Relaxed structures from a DFT study of an N vacancy near the interface of Si4O5N2 on Si(001)

They can include metastable forms and reference structures, such as a clean host or a free molecule. Learned potentials proposed many of the starting structures, and made any amorphous part.

A periodic cell (H6N21O54Si154, charge +2, net moment 1 μB), relaxed in r2SCAN:
235
Lattice="11.5491 0 0 0 11.5491 0 -0.5436 -0.5228 28.8671" pbc="T T T"
O 10.914 7.293 0.169
O 3.308 11.33 0.344
O 0.398 11.351 0.319
Si 10.301 11.419 0.502
Si 2.203 3.552 0.639
Si 9.299 3.846 0.561
O 5.156 6.026 0.593
Si 4.58 7.539 0.648
Si 4.954 11.267 0.619
Si 5.203 3.283 0.808
Si 9.468 7.446 1.003
Si 2.279 7.586 1.009
Si 1.848 11.353 1.127
Si 9.562 1.794 1.814
O 5.57 8.082 1.827
Si 5.479 5.236 2.033
Si 1.799 5.523 2.023
Si 9.55 9.577 1.965
Si 5.499 1.468 2.141
Si 1.84 1.836 2.244
Si 9.382 5.515 2.23
Si 5.544 9.665 2.293
Si 1.821 9.411 2.386
Si 7.594 1.723 3.268
Si 11.354 1.865 3.41
Si 7.396 5.602 3.416
Si 11.408 5.555 3.421
Si 7.622 9.657 3.398
Si 3.655 5.552 3.501
Si 11.337 9.463 3.511
Si 3.707 1.726 3.627
Si 3.69 9.565 3.74
Si 7.504 3.653 4.739
Si 7.506 7.61 4.704
Si 7.592 -0.062 4.825
Si 11.366 7.498 4.808
Si 11.37 11.451 4.786
Si 3.708 3.687 4.922
Si 11.384 3.708 4.864
Si 3.71 7.505 4.875
Si 3.654 11.445 5.055
Si 9.415 7.537 6.13
Si 9.484 -0.099 6.195
Si 1.753 3.685 6.235
Si 5.655 3.674 6.219
Si 9.422 3.704 6.162
Si 1.743 7.538 6.181
Si 5.652 7.558 6.185
Si 5.67 11.431 6.226
Si 1.674 -0.108 6.251
Si 9.432 5.635 7.534
Si 1.723 9.478 7.531
Si 9.457 9.483 7.504
Si 1.735 1.786 7.612
Si 5.637 1.772 7.598
Si 9.466 1.8 7.571
Si 1.756 5.632 7.574
Si 5.659 5.63 7.555
Si 5.63 9.485 7.552
Si 3.69 1.76 8.92
Si 7.551 1.766 8.944
Si 3.708 5.641 8.912
Si 7.552 5.639 8.948
Si 11.363 5.64 8.918
Si 3.66 9.501 8.867
Si 7.553 9.496 8.906
Si 11.366 9.492 8.896
Si 11.375 1.787 8.955
Si 3.671 7.603 10.249
Si -0.16 -0.154 10.304
Si 3.672 -0.161 10.278
Si 7.543 -0.152 10.316
Si -0.161 3.706 10.287
Si 3.696 3.687 10.255
Si 7.543 3.69 10.275
Si -0.161 7.594 10.262
Si 7.553 7.592 10.277
Si 1.781 3.675 11.628
Si 5.614 3.701 11.619
Si 9.46 3.652 11.624
Si 1.755 7.569 11.646
Si 9.484 7.618 11.632
Si 5.599 7.666 11.597
Si 1.774 -0.162 11.679
Si 5.58 -0.153 11.651
Si 9.475 -0.147 11.682
Si 9.495 5.625 12.844
Si 5.55 5.707 12.84
Si 1.757 1.768 13.043
Si 5.586 1.771 12.997
Si 1.762 5.602 12.956
Si 9.469 1.762 13.065
Si 1.813 9.471 13.069
Si 5.637 9.529 13.092
Si 9.478 9.51 13.081
Si 7.527 5.782 14.042
Si -0.201 5.453 14.255
Si 3.702 5.695 14.295
Si 7.494 1.738 14.377
Si 3.688 1.85 14.404
Si -0.123 9.437 14.422
Si -0.149 1.727 14.46
Si 3.728 9.449 14.497
Si 7.573 9.621 14.503
Si 7.323 3.868 15.287
Si -0.111 7.375 15.54
Si 7.543 7.553 15.592
Si 3.801 -0.091 15.74
Si 3.604 3.833 15.73
Si -0.268 3.632 15.848
Si -0.142 -0.219 15.857
Si 3.752 7.487 15.87
Si 7.649 -0.019 16.035
Si 9.047 3.862 16.764
Si 5.606 4.46 16.791
Si 9.497 7.084 16.782
Si 1.704 6.916 16.937
Si 1.87 0.238 16.998
Si 5.794 6.81 16.952
H 1.834 1.726 17.087
Si 1.704 4.4 17.063
Si 5.601 -0.036 17.259
N 9.288 5.43 17.422
Si 9.674 -0.038 17.483
O 8.257 2.772 17.794
O 1.429 7.925 18.224
O 5.261 10.161 18.196
O 5.978 3.949 18.344
N 5.61 1.317 18.405
N 9.793 7.632 18.421
O 1.997 3.701 18.535
O 6.294 6.985 18.511
O 9.483 10.23 18.459
O 10.165 1.127 18.561
Si 6.848 2.609 18.61
Si 9.709 6.005 18.957
Si 1.69 0.023 19.336
Si 9.394 8.932 19.42
O 11.151 5.449 19.458
Si 4.464 10.063 19.62
Si 1.793 8.437 19.7
O 3.376 8.855 19.657
Si 4.525 1.167 19.769
N 0.941 1.52 19.938
Si 7.142 7.061 19.896
Si 1.897 3.037 20.006
N 7.811 8.667 20.021
N 1.139 10.083 20.048
Si 10.758 1.349 20.067
O 7.327 2.322 20.117
N 8.492 5.923 20.131
N 3.419 2.353 20.521
O 1.349 7.15 20.669
O 7.583 -0.291 20.803
Si 0.455 5.72 20.82
O 10.388 9.042 20.757
O 5.449 9.709 20.842
O 10.058 2.538 20.907
H 6.145 6.836 20.942
O 10.541 0.029 20.966
O 1.358 4.309 20.956
Si 7.061 9.75 21.094
Si 7.027 1.175 21.24
Si -0.149 10.239 21.222
N 5.339 1.065 21.33
Si 9.014 5.662 21.745
H 2.944 0.313 22.011
Si 3.842 1.486 22.048
N 10.758 5.868 22.031
Si 9.192 2.701 22.3
O 8.584 4.189 22.262
O 7.93 1.681 22.475
O 8.115 6.735 22.553
O 7.358 9.297 22.627
O 0.535 10.384 22.68
Si 7.243 7.838 23.337
O 5.652 7.465 23.366
O 3.877 1.983 23.588
O 10.141 2.448 23.567
Si 10.964 6.169 23.726
H 1.228 4.702 23.765
O 10.8 7.755 24.067
Si 0.991 10.893 24.187
H 7.072 4.399 24.325
N 0.866 5.472 24.313
O 3.225 8.109 24.336
O 2.504 -0.087 24.378
O 9.647 5.543 24.459
O 0.047 0.572 24.624
Si 4.708 7.53 24.683
Si 3.566 1.024 24.915
Si 10.473 1.681 24.949
N 7.841 7.755 24.938
N 0.866 9.488 25.137
N 7.11 4.959 25.164
Si 8.386 6.088 25.326
Si 10.894 8.757 25.348
O 4.914 0.28 25.412
O 4.602 6.039 25.357
O 9.786 9.926 25.429
Si 2.194 8.513 25.546
O 9.201 0.933 25.613
N 5.376 8.63 25.826
O 10.998 2.804 25.972
Si 1.351 5.561 25.97
Si 7.057 8.836 26.05
N 7.271 10.558 26.029
O 3.027 1.966 26.111
Si 5.731 5.157 26.156
O 1.811 7.089 26.221
Si 8.897 11.023 26.246
O 2.48 4.482 26.398
Si 5.932 -0.071 26.648
O 10.87 7.916 26.723
O 2.953 9.397 26.656
N 5.098 3.681 26.782
Si 3.406 3.295 27
N 0.009 5.263 27.015
N 8.867 6.151 26.953
Si 4.447 9.113 27.172
O 6.493 1.308 27.291
Si -0.392 3.624 27.347
O 6.286 6.042 27.413
Si 10.456 6.512 27.431
O 7.451 8.386 27.567
O 9.232 11.013 27.838
Si 6.086 2.763 27.91
N 5.094 10.554 27.88
Si 7.62 6.796 27.951
O 0.728 2.829 28.19
O 4.369 7.903 28.223
O 9.9 3.598 28.331
O 7.436 3.457 28.47
H 1.209 7.315 28.526
N 3.196 2.981 28.721

A periodic cell (H6N21O54Si154, charge +1), relaxed in HSE06:
235
Lattice="11.5491 0 0 0 11.5491 0 -0.5436 -0.5228 28.8671" pbc="T T T"
O 10.926 7.266 0.161
O 0.395 11.347 0.33
O 3.303 11.314 0.337
Si 10.306 11.404 0.54
Si 2.196 3.558 0.645
Si 9.314 3.82 0.561
O 5.16 6.03 0.609
Si 4.942 11.245 0.633
Si 4.578 7.537 0.675
Si 5.183 3.29 0.828
Si 9.486 7.433 1.003
Si 2.279 7.584 1.037
Si 1.85 11.348 1.137
Si 9.569 1.784 1.831
O 5.551 8.074 1.864
Si 5.47 5.237 2.049
Si 1.8 5.519 2.033
Si 9.561 9.563 1.979
Si 5.48 1.46 2.136
Si 1.845 1.831 2.234
Si 9.39 5.5 2.224
Si 5.533 9.665 2.303
Si 1.821 9.421 2.396
Si 7.581 1.723 3.265
Si 11.362 1.864 3.42
Si 7.398 5.6 3.417
Si 11.408 5.558 3.434
Si 7.62 9.65 3.398
Si 3.649 5.565 3.517
Si 11.343 9.454 3.532
Si 3.699 1.73 3.638
Si 3.689 9.572 3.756
Si 7.496 3.65 4.737
Si 7.5 7.609 4.707
Si 7.582 -0.062 4.821
Si 11.356 7.497 4.822
Si 11.364 11.454 4.79
Si 3.699 3.692 4.924
Si 11.38 3.707 4.868
Si 3.696 7.518 4.886
Si 3.637 -0.092 5.064
Si 9.405 7.54 6.141
Si 5.658 -0.114 6.225
Si 9.475 -0.094 6.195
Si 1.744 3.692 6.245
Si 5.645 3.681 6.221
Si 9.412 3.708 6.164
Si 1.731 7.542 6.198
Si 5.642 7.562 6.189
Si 1.661 -0.102 6.265
Si 9.415 5.637 7.54
Si 1.699 9.487 7.544
Si 9.44 9.492 7.511
Si 1.715 1.794 7.624
Si 5.624 1.777 7.596
Si 9.449 1.805 7.572
Si 1.74 5.638 7.586
Si 5.649 5.636 7.557
Si 5.615 9.492 7.555
Si 3.677 1.768 8.922
Si 7.534 1.777 8.946
Si 3.696 5.647 8.916
Si 11.344 5.646 8.929
Si 3.643 9.512 8.871
Si 7.536 9.509 8.913
Si 11.345 9.507 8.914
Si 11.351 1.801 8.968
Si 7.535 5.646 8.952
Si 3.651 7.612 10.25
Si 3.652 -0.15 10.284
Si -0.192 -0.135 10.323
Si 7.52 -0.138 10.323
Si -0.191 3.719 10.307
Si 3.682 3.695 10.259
Si 7.522 3.699 10.278
Si -0.192 7.602 10.272
Si 7.532 7.601 10.28
Si 1.766 3.679 11.629
Si 5.597 3.71 11.622
Si 9.422 3.671 11.641
Si 1.731 7.577 11.641
Si 9.453 7.632 11.643
Si 5.578 7.685 11.596
Si 1.754 -0.137 11.684
Si 5.56 -0.135 11.659
Si 9.438 -0.12 11.703
Si 5.526 5.724 12.833
Si 9.454 5.645 12.867
Si 5.561 1.789 13.009
Si 1.729 5.607 12.951
Si 1.746 1.79 13.064
Si 9.433 1.793 13.091
Si 1.778 9.484 13.052
Si 5.618 9.544 13.098
Si 9.438 9.524 13.088
Si 7.476 5.811 14.067
Si -0.23 5.442 14.254
Si 3.677 5.698 14.28
Si 7.451 1.765 14.407
Si 3.683 1.867 14.432
Si -0.154 9.457 14.402
Si -0.173 1.736 14.459
Si 3.693 9.495 14.471
Si 7.543 9.657 14.528
Si 7.263 3.909 15.321
Si -0.148 7.385 15.499
Si 7.504 7.584 15.629
Si -0.136 -0.208 15.832
Si 3.74 -0.079 15.758
Si 3.578 3.872 15.752
Si 3.666 7.521 15.809
Si 11.249 3.629 15.863
Si 7.62 0.011 16.073
Si 9.001 3.839 16.773
Si 9.479 7.062 16.753
Si 5.564 4.523 16.855
Si 1.644 6.932 16.921
Si 5.682 6.918 16.939
Si 1.821 0.24 17.036
H 1.801 1.741 17.01
Si 1.672 4.428 17.079
Si 5.537 -0.061 17.274
N 9.273 5.415 17.416
Si 9.71 -0.019 17.465
O 8.177 2.751 17.791
O 5.27 10.055 18.122
O 1.369 7.949 18.199
N 5.498 1.304 18.397
O 5.927 3.952 18.376
N 9.806 7.614 18.379
O 9.538 10.23 18.43
O 10.241 1.142 18.522
Si 6.758 2.572 18.598
O 2.009 3.814 18.57
O 5.997 7.526 18.65
Si 9.741 5.999 18.925
Si 5.05 8.889 19.205
Si 2.076 0.13 19.371
O 3.565 8.351 19.436
Si 9.577 8.94 19.39
O 11.163 5.464 19.462
Si 1.937 8.382 19.646
Si 4.318 1.256 19.731
N 1.07 1.585 19.923
Si 10.905 1.321 20.013
Si 1.939 3.131 20.045
Si 7.286 7.124 20.015
O 7.222 2.296 20.106
N 8.512 5.904 20.099
N 8.024 8.665 20.097
N 1.527 10.065 20.068
N 3.496 2.607 20.6
O 1.411 7.137 20.641
O 10.678 9.009 20.618
O 5.6 9.351 20.642
O 7.504 -0.309 20.808
O 10.767 -0.061 20.824
Si 0.472 5.764 20.817
O 10.066 2.39 20.906
H 6.194 6.804 20.924
O 1.34 4.364 21.001
Si 7.128 9.713 21.1
Si 0.146 10.208 21.119
Si 6.885 1.148 21.21
N 5.195 0.945 21.259
Si 9.038 5.631 21.741
H 2.737 0.595 22.014
Si 3.81 1.607 22.045
N 10.758 5.917 22.016
O 8.634 4.139 22.185
Si 9.155 2.61 22.253
O 7.822 1.673 22.426
O 8.075 6.711 22.488
O 7.348 9.273 22.64
O 0.663 10.36 22.644
Si 7.234 7.805 23.34
O 5.646 7.44 23.361
O 3.972 1.998 23.612
O 10.047 2.363 23.563
H 1.245 4.734 23.716
Si 10.961 6.178 23.72
O 10.798 7.751 24.093
Si 1.04 10.884 24.157
N 0.85 5.459 24.298
O 3.242 8.079 24.337
O 2.536 -0.063 24.37
H 7.105 4.325 24.367
O 9.618 5.542 24.396
O 0.047 0.536 24.569
Si 4.719 7.505 24.695
Si 3.612 1.03 24.913
Si 10.473 1.632 24.937
N 7.835 7.728 24.927
N 0.894 9.48 25.121
N 7.122 4.937 25.168
Si 8.391 6.069 25.321
O 4.936 0.257 25.421
O 4.629 6.018 25.363
Si 10.925 8.752 25.37
Si 2.208 8.487 25.542
O 9.795 9.892 25.479
O 9.232 0.889 25.653
N 5.385 8.607 25.833
O 11.016 2.767 25.941
Si 1.352 5.534 25.954
N 7.279 10.538 26.045
O 3.064 1.958 26.113
Si 7.064 8.819 26.05
Si 5.75 5.134 26.17
O 1.816 7.06 26.2
Si 8.906 10.99 26.291
O 2.486 4.46 26.368
Si 5.935 -0.093 26.669
O 10.918 7.897 26.734
O 2.967 9.356 26.657
N 5.11 3.671 26.799
N 8.895 6.148 26.933
Si 3.415 3.289 27.007
N 0.007 5.232 26.99
Si 4.458 9.09 27.187
O 6.478 1.29 27.313
Si -0.396 3.589 27.325
O 6.319 6.024 27.411
Si 10.481 6.495 27.428
O 7.474 8.363 27.554
Si 6.077 2.745 27.941
Si 7.652 6.78 27.945
N 5.096 10.53 27.889
O 9.215 10.984 27.881
O 0.72 2.827 28.195
O 4.383 7.888 28.243
O 9.877 3.557 28.282
O 7.428 3.424 28.503
H 1.222 7.295 28.545
N 3.188 2.995 28.719

A periodic cell (H6N21O54Si154, net moment 1 μB), relaxed in HSE06:
235
Lattice="11.5491 0 0 0 11.5491 0 -0.5436 -0.5228 28.8671" pbc="T T T"
O 10.916 7.27 0.163
O 0.387 11.341 0.334
O 3.296 11.31 0.347
Si 10.297 11.402 0.538
Si 2.186 3.555 0.641
Si 9.302 3.82 0.563
O 5.146 6.027 0.611
Si 4.937 11.243 0.637
Si 4.567 7.534 0.679
Si 5.173 3.287 0.823
Si 9.476 7.433 1.003
Si 2.269 7.578 1.042
Si 1.841 11.343 1.142
Si 9.563 1.781 1.832
O 5.551 8.069 1.861
Si 5.462 5.231 2.047
Si 1.793 5.512 2.035
Si 9.556 9.56 1.981
Si 5.476 1.46 2.134
Si 1.839 1.828 2.235
Si 9.382 5.499 2.225
Si 5.531 9.659 2.303
Si 1.816 9.416 2.401
Si 7.577 1.717 3.267
Si 11.357 1.857 3.422
Si 11.402 5.549 3.435
Si 7.392 5.592 3.418
Si 7.616 9.643 3.401
Si 3.645 5.556 3.518
Si 11.338 9.447 3.534
Si 3.696 1.724 3.637
Si 3.688 9.563 3.756
Si 7.495 3.642 4.74
Si 7.498 7.599 4.709
Si 7.581 -0.069 4.823
Si 11.355 7.488 4.823
Si 11.363 11.446 4.791
Si 3.7 3.683 4.926
Si 11.379 3.699 4.87
Si 3.697 7.508 4.886
Si 3.64 11.449 5.061
Si 9.405 7.527 6.143
Si 9.476 -0.105 6.197
Si 1.746 3.682 6.245
Si 5.646 3.67 6.225
Si 9.412 3.697 6.168
Si 1.734 7.529 6.197
Si 5.643 7.551 6.192
Si 5.659 11.425 6.228
Si 1.665 11.434 6.261
Si 9.419 5.626 7.545
Si 1.707 9.474 7.54
Si 9.443 9.479 7.511
Si 1.723 1.78 7.619
Si 5.629 1.765 7.601
Si 9.454 1.792 7.576
Si 1.745 5.626 7.587
Si 5.653 5.625 7.562
Si 5.62 9.48 7.557
Si 3.68 1.754 8.924
Si 3.7 5.635 8.92
Si 11.352 5.632 8.931
Si 3.648 9.497 8.872
Si 7.542 9.494 8.915
Si 11.354 9.49 8.906
Si 7.54 1.762 8.951
Si 11.364 1.782 8.963
Si 7.541 5.632 8.959
Si -0.175 -0.157 10.316
Si 3.66 -0.166 10.286
Si 7.529 -0.155 10.327
Si -0.173 3.698 10.3
Si 3.688 3.679 10.261
Si 7.533 3.684 10.284
Si -0.178 7.591 10.271
Si 3.66 7.6 10.255
Si 7.54 7.588 10.287
Si 9.446 3.643 11.633
Si 1.775 3.666 11.634
Si 5.603 3.692 11.624
Si 1.741 7.564 11.649
Si 9.469 7.619 11.642
Si 5.586 7.668 11.605
Si 1.763 -0.164 11.688
Si 5.566 -0.155 11.662
Si 9.46 -0.144 11.694
Si 9.488 5.62 12.845
Si 5.533 5.702 12.839
Si 5.572 1.769 13.009
Si 1.75 5.596 12.959
Si 1.751 1.766 13.058
Si 9.457 1.763 13.083
Si 1.798 9.464 13.072
Si 5.624 9.528 13.106
Si 9.458 9.512 13.092
Si 7.512 5.777 14.027
Si -0.212 5.44 14.258
Si 3.688 5.693 14.299
Si 7.477 1.728 14.39
Si 3.683 1.838 14.422
Si -0.139 9.44 14.419
Si -0.157 1.719 14.468
Si 3.711 9.454 14.503
Si 7.558 9.637 14.522
Si 7.303 3.87 15.279
Si -0.126 7.371 15.527
Si 7.531 7.546 15.569
Si 3.58 3.834 15.734
Si 3.761 -0.098 15.762
Si -0.116 -0.221 15.853
Si -0.284 3.625 15.861
Si 3.736 7.487 15.869
Si 7.625 -0.006 16.077
Si 9.017 3.844 16.764
Si 5.584 4.477 16.774
Si 9.479 7.061 16.759
Si 5.791 6.822 16.945
Si 1.683 6.924 16.935
H 1.811 1.734 17.001
Si 1.852 0.235 17.052
Si 1.688 4.419 17.078
Si 5.543 -0.039 17.3
N 9.274 5.414 17.418
Si 9.708 -0.02 17.47
O 8.198 2.746 17.768
O 1.387 7.919 18.223
O 5.276 10.15 18.238
O 5.952 3.963 18.321
N 5.494 1.356 18.379
N 9.769 7.626 18.384
O 9.507 10.238 18.429
O 10.239 1.144 18.525
O 6.333 7.03 18.488
Si 6.775 2.593 18.576
O 1.992 3.8 18.574
Si 9.698 6.01 18.942
Si 2.068 0.124 19.394
Si 9.463 8.945 19.393
O 11.133 5.477 19.464
O 3.487 8.506 19.597
Si 4.451 9.824 19.626
Si 4.306 1.322 19.709
Si 1.858 8.409 19.686
N 1.042 1.586 19.946
Si 7.179 7.09 19.876
Si 10.876 1.342 20.025
N 7.896 8.672 20.039
O 7.256 2.303 20.078
Si 1.903 3.136 20.056
N 8.492 5.927 20.124
N 1.382 10.095 20.065
N 3.462 2.636 20.624
O 1.335 7.164 20.677
O 10.543 9.044 20.651
O 7.513 -0.303 20.809
Si 0.426 5.771 20.824
O 5.483 9.548 20.833
O 10.677 -0.008 20.876
O 10.057 2.447 20.897
H 6.172 6.877 20.915
O 1.309 4.378 21.002
Si 7.076 9.718 21.092
Si 0.025 10.234 21.131
N 5.21 1.019 21.23
Si 6.906 1.16 21.183
Si 9.002 5.644 21.735
H 2.782 0.557 21.994
Si 3.816 1.616 22.035
N 10.727 5.908 22.033
Si 9.146 2.634 22.248
O 8.613 4.153 22.217
O 7.822 1.688 22.415
O 8.074 6.677 22.569
O 7.377 9.267 22.629
O 0.585 10.369 22.654
Si 7.231 7.814 23.333
O 5.638 7.462 23.373
O 3.956 1.991 23.61
O 10.044 2.361 23.556
H 1.301 4.818 23.687
Si 10.94 6.174 23.724
O 10.773 7.752 24.092
Si 1.005 10.884 24.154
H 7.079 4.368 24.349
N 0.839 5.468 24.306
O 3.226 8.085 24.347
O 2.507 -0.065 24.361
O 9.634 5.535 24.458
O 0.032 0.54 24.6
Si 4.709 7.516 24.696
Si 3.587 1.023 24.904
Si 10.453 1.64 24.936
N 7.819 7.739 24.939
N 0.875 9.479 25.123
N 7.112 4.942 25.178
Si 8.378 6.083 25.324
O 4.907 0.248 25.424
O 4.617 6.027 25.368
Si 10.904 8.751 25.365
Si 2.19 8.491 25.548
O 9.781 9.899 25.483
O 9.209 0.898 25.655
N 5.367 8.615 25.843
O 10.991 2.774 25.946
Si 1.339 5.541 25.956
O 3.049 1.96 26.107
Si 7.047 8.822 26.056
N 7.263 10.542 26.053
Si 5.738 5.143 26.171
O 1.808 7.065 26.217
Si 8.891 10.996 26.289
O 2.472 4.465 26.375
Si 5.916 -0.093 26.666
O 10.899 7.901 26.734
O 2.946 9.364 26.664
N 5.095 3.676 26.798
N 8.872 6.156 26.945
Si 3.401 3.29 27.001
N -0.006 5.238 26.994
Si 4.438 9.094 27.191
O 6.457 1.292 27.308
Si -0.411 3.596 27.325
O 6.3 6.024 27.425
Si 10.462 6.499 27.427
O 7.446 8.37 27.568
Si 6.063 2.748 27.934
N 5.081 10.533 27.894
O 9.205 10.989 27.881
Si 7.631 6.787 27.952
O 0.706 2.83 28.194
O 9.869 3.562 28.292
O 4.36 7.894 28.25
O 7.418 3.417 28.504
H 1.212 7.29 28.551
N 3.177 2.989 28.715

A periodic cell (H6N21O54Si154, charge -1), relaxed in HSE06:
235
Lattice="11.5491 0 0 0 11.5491 0 -0.5436 -0.5228 28.8671" pbc="T T T"
O 10.904 7.273 0.151
O 0.381 11.345 0.336
O 3.291 11.315 0.347
Si 9.299 3.822 0.546
Si 10.29 11.395 0.549
Si 2.175 3.565 0.64
O 5.134 6.036 0.604
Si 4.934 11.253 0.621
Si 4.565 7.547 0.665
Si 5.161 3.293 0.819
Si 9.467 7.442 0.99
Si 2.268 7.587 1.04
Si 1.837 11.35 1.142
Si 9.566 1.786 1.827
O 5.559 8.08 1.84
Si 5.459 5.239 2.038
Si 1.798 5.521 2.037
Si 9.563 9.558 1.992
Si 5.478 1.465 2.126
Si 1.84 1.835 2.233
Si 9.387 5.504 2.209
Si 5.539 9.669 2.287
Si 1.821 9.423 2.401
Si 7.581 1.72 3.262
Si 11.361 1.86 3.42
Si 7.398 5.594 3.407
Si 11.405 5.556 3.429
Si 7.619 9.645 3.4
Si 3.653 5.563 3.518
Si 11.347 9.448 3.539
Si 3.702 1.727 3.633
Si 3.701 9.568 3.749
Si 7.506 3.646 4.735
Si 7.509 7.599 4.705
Si 7.592 -0.065 4.82
Si 11.369 7.489 4.824
Si 11.376 11.45 4.791
Si 3.715 3.687 4.923
Si 11.39 3.704 4.864
Si 3.713 7.515 4.885
Si 3.656 11.452 5.059
Si 9.419 7.53 6.139
Si 9.489 -0.102 6.194
Si 1.76 3.685 6.24
Si 5.661 3.673 6.224
Si 9.426 3.7 6.162
Si 1.75 7.533 6.196
Si 5.66 7.553 6.195
Si 5.674 11.428 6.23
Si 1.682 -0.113 6.26
Si 9.441 5.628 7.54
Si 1.728 9.476 7.541
Si 9.464 9.482 7.507
Si 1.744 1.783 7.616
Si 5.65 1.77 7.603
Si 9.476 1.796 7.572
Si 1.767 5.628 7.584
Si 5.676 5.626 7.565
Si 5.643 9.482 7.562
Si 3.701 1.757 8.925
Si 7.566 1.766 8.949
Si 3.721 5.635 8.919
Si 11.374 5.633 8.927
Si 3.67 9.497 8.877
Si 7.571 9.496 8.919
Si 11.374 9.491 8.905
Si -0.163 1.784 8.961
Si 7.571 5.632 8.96
Si -0.149 -0.154 10.315
Si 3.686 -0.163 10.288
Si 7.565 -0.149 10.327
Si -0.143 3.7 10.297
Si 3.714 3.683 10.262
Si 7.573 3.684 10.288
Si -0.153 7.591 10.269
Si 3.686 7.596 10.259
Si 7.579 7.588 10.289
Si 9.488 3.64 11.644
Si 1.801 3.67 11.639
Si 5.638 3.697 11.614
Si 1.763 7.562 11.65
Si 5.622 7.664 11.597
Si 1.788 -0.162 11.69
Si 5.603 -0.152 11.656
Si 9.495 -0.137 11.703
Si 9.507 7.614 11.655
Si 5.577 5.702 12.836
Si 9.534 5.613 12.865
Si 5.617 1.778 12.995
Si 1.768 5.597 12.968
Si 1.782 1.769 13.062
Si 9.518 1.764 13.106
Si 1.826 9.462 13.071
Si 5.663 9.524 13.092
Si 9.497 9.515 13.095
Si 7.554 5.765 14.039
Si -0.178 5.421 14.301
Si 3.724 5.701 14.279
Si 7.519 1.741 14.378
Si 3.728 1.841 14.399
Si -0.102 9.455 14.431
Si -0.095 1.72 14.519
Si 3.753 9.46 14.482
Si 7.591 9.63 14.513
Si 7.347 3.867 15.308
Si -0.104 7.384 15.528
Si 7.574 7.538 15.573
Si 3.81 -0.092 15.731
Si 3.606 3.836 15.694
Si 3.78 7.496 15.848
Si -0.043 -0.23 15.904
Si -0.235 3.612 15.947
Si 7.665 0.001 16.034
Si 9.035 3.823 16.83
Si 5.588 4.463 16.764
Si 9.515 7.051 16.786
Si 5.829 6.81 16.938
Si 1.723 6.913 16.892
Si 1.955 0.163 17.115
Si 1.776 4.478 17.089
H 1.902 1.65 17.239
Si 5.605 -0.092 17.264
Si 9.708 -0.023 17.446
N 9.323 5.405 17.448
O 8.149 2.778 17.828
O 5.468 9.975 18.04
O 5.872 3.916 18.305
O 1.428 7.755 18.27
N 5.491 1.273 18.387
N 9.803 7.621 18.404
O 9.483 10.208 18.356
O 10.088 1.158 18.482
O 6.391 7.031 18.472
Si 6.717 2.566 18.608
O 2.272 4.168 18.61
Si 9.748 6.009 18.975
Si 2.711 10.988 19.224
Si 4.496 9.548 19.32
Si 9.506 8.97 19.386
O 11.175 5.494 19.52
O 3.658 8.128 19.488
Si 4.247 1.284 19.709
N 0.682 2.308 19.678
Si 2.022 8.198 19.709
Si 10.856 1.515 19.922
Si 7.229 7.106 19.869
Si 1.875 3.344 19.999
N 7.944 8.688 20.049
O 7.1 2.335 20.145
N 8.515 5.925 20.133
N 1.642 9.857 20.119
O 11.091 0.072 20.629
N 3.379 2.599 20.553
O 10.615 9.14 20.593
O 5.463 9.543 20.627
O 1.365 7.155 20.786
O 7.451 -0.272 20.853
O 9.761 2.219 20.932
Si 0.453 5.786 20.892
H 6.203 6.905 20.894
Si 7.023 9.729 21.031
Si 0.218 10.248 21.02
O 1.478 4.551 21.109
Si 6.771 1.165 21.238
N 5.086 0.968 21.259
Si 8.988 5.622 21.749
H 2.6 0.636 22.021
Si 3.684 1.637 22
N 10.706 5.899 22.059
O 8.569 4.144 22.239
Si 8.99 2.582 22.284
O 7.61 1.723 22.514
O 8.056 6.667 22.578
O 7.247 9.249 22.581
O 0.634 10.376 22.603
Si 7.178 7.802 23.3
O 5.593 7.411 23.368
O 3.877 2.023 23.585
O 9.908 2.334 23.592
H 1.37 4.951 23.643
Si 10.916 6.168 23.737
O 10.731 7.747 24.103
Si 0.993 10.889 24.106
N 0.82 5.469 24.316
O 3.194 8.08 24.341
O 2.485 -0.061 24.383
H 7.052 4.379 24.352
O -0.01 0.529 24.549
O 9.616 5.527 24.482
Si 4.674 7.51 24.691
Si 3.558 1.053 24.878
Si 10.425 1.628 24.931
N 7.777 7.752 24.913
N 0.848 9.487 25.095
N 7.085 4.957 25.179
Si 8.35 6.102 25.309
O 4.891 0.289 25.404
O 4.582 6.035 25.394
Si 10.883 8.758 25.357
Si 2.159 8.501 25.536
O 9.751 9.894 25.493
O 9.22 0.898 25.729
N 5.335 8.629 25.821
O 11.01 2.762 25.927
Si 1.324 5.552 25.955
Si 7.016 8.836 26.03
N 7.239 10.556 26.041
O 3.032 1.975 26.104
Si 5.718 5.155 26.177
O 1.793 7.077 26.227
Si 8.87 10.988 26.309
O 2.457 4.483 26.398
Si 5.893 -0.072 26.641
O 10.894 7.915 26.736
O 2.916 9.376 26.654
N 5.081 3.686 26.802
N 8.848 6.186 26.933
Si 3.386 3.298 26.998
N -0.031 5.244 26.981
Si 4.411 9.111 27.17
O 6.445 1.301 27.305
Si -0.424 3.596 27.299
O 6.282 6.032 27.434
Si 10.443 6.51 27.411
O 7.411 8.387 27.549
Si 6.048 2.754 27.931
Si 7.611 6.811 27.941
N 5.057 10.55 27.872
O 9.17 10.943 27.905
O 0.682 2.849 28.204
O 9.839 3.549 28.247
O 4.343 7.914 28.238
O 7.395 3.423 28.519
H 1.201 7.297 28.553
N 3.164 2.991 28.715
